Relaxed structures from a DFT study of the etch step NF3(g) → F (on 1 W) + NF2 (on 1 W) (NF3 breaking its N-F bond) on bare W(110)

They can include metastable forms and reference structures, such as a clean host or a free molecule. Learned potentials proposed many of the starting structures, and made any amorphous part.

A slab (F3NW64), relaxed in r2SCAN+rVV10 with the first 32 atoms held:
68
Lattice="10.9511 0 0 -3.6504 10.3248 0 0 0 25" pbc="T T F"
W 0.913 1.291 6
W 3.65 1.291 6
W 6.388 1.291 6
W 9.126 1.291 6
W 0 3.872 6
W 2.738 3.872 6
W 5.475 3.872 6
W 8.213 3.872 6
W -0.913 6.453 6
W 1.825 6.453 6
W 4.563 6.453 6
W 7.301 6.453 6
W -1.825 9.034 6
W 0.913 9.034 6
W 3.65 9.034 6
W 6.388 9.034 6
W 0 0 8.235
W 2.738 0 8.235
W 5.476 0 8.235
W 8.213 0 8.235
W -0.913 2.581 8.235
W 1.825 2.581 8.235
W 4.563 2.581 8.235
W 7.301 2.581 8.235
W -1.825 5.162 8.235
W 0.913 5.162 8.235
W 3.65 5.162 8.235
W 6.388 5.162 8.235
W -2.738 7.744 8.235
W 0 7.744 8.235
W 2.738 7.744 8.235
W 5.475 7.744 8.235
W 0.912 1.29 10.481
W 3.651 1.29 10.48
W 6.388 1.29 10.476
W 9.123 1.292 10.478
W 0 3.872 10.48
W 2.738 3.873 10.482
W 5.478 3.87 10.477
W 8.214 3.872 10.475
W -0.913 6.453 10.476
W 1.823 6.454 10.477
W 4.561 6.451 10.474
W 7.294 6.458 10.483
W -1.823 9.032 10.478
W 0.913 9.035 10.475
W 3.658 9.03 10.482
W 6.389 9.035 10.476
W 0.006 0.009 12.629
W 2.741 0.002 12.641
W 8.209 0.016 12.632
W -0.912 2.585 12.641
W 1.826 2.582 12.648
W 4.564 2.579 12.641
W 7.301 2.582 12.643
W 6.391 5.148 12.629
W 0.91 5.163 12.641
W 3.646 5.156 12.633
W 9.125 5.162 12.641
W -2.721 7.745 12.632
W 0.001 7.744 12.643
W 2.723 7.742 12.629
W 1.826 10.324 12.641
W 5.474 7.742 12.714
N 5.507 7.782 15.028
F 6.76 7.709 15.639
F 4.989 8.921 15.646
F 4.827 6.785 15.704

A slab (F3NW64), relaxed in r2SCAN+rVV10 with the first 32 atoms held:
68
Lattice="10.9511 0 0 -3.6504 10.3248 0 0 0 25" pbc="T T F"
W 0.913 1.291 6
W 3.65 1.291 6
W 6.388 1.291 6
W 9.126 1.291 6
W 0 3.872 6
W 2.738 3.872 6
W 5.475 3.872 6
W 8.213 3.872 6
W -0.913 6.453 6
W 1.825 6.453 6
W 4.563 6.453 6
W 7.301 6.453 6
W -1.825 9.034 6
W 0.913 9.034 6
W 3.65 9.034 6
W 6.388 9.034 6
W 0 0 8.235
W 2.738 0 8.235
W 5.476 0 8.235
W 8.213 0 8.235
W -0.913 2.581 8.235
W 1.825 2.581 8.235
W 4.563 2.581 8.235
W 7.301 2.581 8.235
W -1.825 5.162 8.235
W 0.913 5.162 8.235
W 3.65 5.162 8.235
W 6.388 5.162 8.235
W -2.738 7.744 8.235
W 0 7.744 8.235
W 2.738 7.744 8.235
W 5.475 7.744 8.235
W 0.912 1.29 10.481
W 3.651 1.29 10.481
W 6.388 1.29 10.476
W 9.123 1.292 10.478
W -0.001 3.872 10.481
W 2.738 3.873 10.482
W 5.478 3.87 10.477
W 8.214 3.872 10.475
W 4.561 6.45 10.473
W -0.913 6.453 10.476
W 1.823 6.455 10.477
W 7.293 6.459 10.483
W -1.823 9.032 10.478
W 0.913 9.035 10.475
W 3.658 9.029 10.484
W 6.389 9.036 10.475
W 0.007 0.01 12.627
W 2.741 0.003 12.642
W 5.475 -0.001 12.641
W 8.208 0.018 12.633
W -0.912 2.585 12.641
W 1.826 2.582 12.648
W 4.564 2.579 12.641
W 7.301 2.583 12.643
W 6.392 5.149 12.63
W 0.91 5.163 12.641
W 3.646 5.156 12.632
W 9.125 5.163 12.641
W -2.72 7.745 12.632
W 0 7.744 12.644
W 2.723 7.743 12.629
W 5.474 7.743 12.713
N 5.503 7.798 15.004
F 6.753 7.692 15.624
F 5.019 8.961 15.613
F 4.79 6.83 15.69

A slab (F3NW64), relaxed in r2SCAN+rVV10 with the first 32 atoms held:
68
Lattice="10.9511 0 0 -3.6504 10.3248 0 0 0 25" pbc="T T F"
W 0.913 1.291 6
W 3.65 1.291 6
W 6.388 1.291 6
W 9.126 1.291 6
W 0 3.872 6
W 2.738 3.872 6
W 5.475 3.872 6
W 8.213 3.872 6
W -0.913 6.453 6
W 1.825 6.453 6
W 4.563 6.453 6
W 7.301 6.453 6
W -1.825 9.034 6
W 0.913 9.034 6
W 3.65 9.034 6
W 6.388 9.034 6
W 0 0 8.235
W 2.738 0 8.235
W 5.476 0 8.235
W 8.213 0 8.235
W -0.913 2.581 8.235
W 1.825 2.581 8.235
W 4.563 2.581 8.235
W 7.301 2.581 8.235
W -1.825 5.162 8.235
W 0.913 5.162 8.235
W 3.65 5.162 8.235
W 6.388 5.162 8.235
W -2.738 7.744 8.235
W 0 7.744 8.235
W 2.738 7.744 8.235
W 5.475 7.744 8.235
W 0.913 1.291 10.481
W 3.65 1.29 10.475
W 6.386 1.292 10.477
W 9.125 1.29 10.482
W 0.001 3.873 10.481
W 2.74 3.87 10.478
W 5.476 3.873 10.476
W 8.213 3.872 10.481
W -0.915 6.455 10.478
W 1.824 6.452 10.475
W 4.555 6.458 10.483
W 7.3 6.452 10.475
W -1.824 9.035 10.476
W 0.92 9.028 10.483
W 3.653 9.037 10.473
W 6.391 9.033 10.477
W 0.003 0 12.641
W 2.739 0 12.641
W 5.472 0.014 12.629
W 8.218 0.007 12.632
W -0.913 2.581 12.648
W 1.824 2.577 12.641
W 4.563 2.581 12.643
W 7.3 2.584 12.641
W 3.655 5.146 12.632
W 0.906 5.153 12.628
W 6.388 5.164 12.641
W 9.123 5.16 12.641
W -0.018 7.743 12.632
W 5.49 7.745 12.63
W 8.212 7.743 12.643
W 2.739 7.745 12.714
N 2.701 7.706 15.014
F 3.234 6.573 15.635
F 1.444 7.759 15.625
F 3.364 8.713 15.694
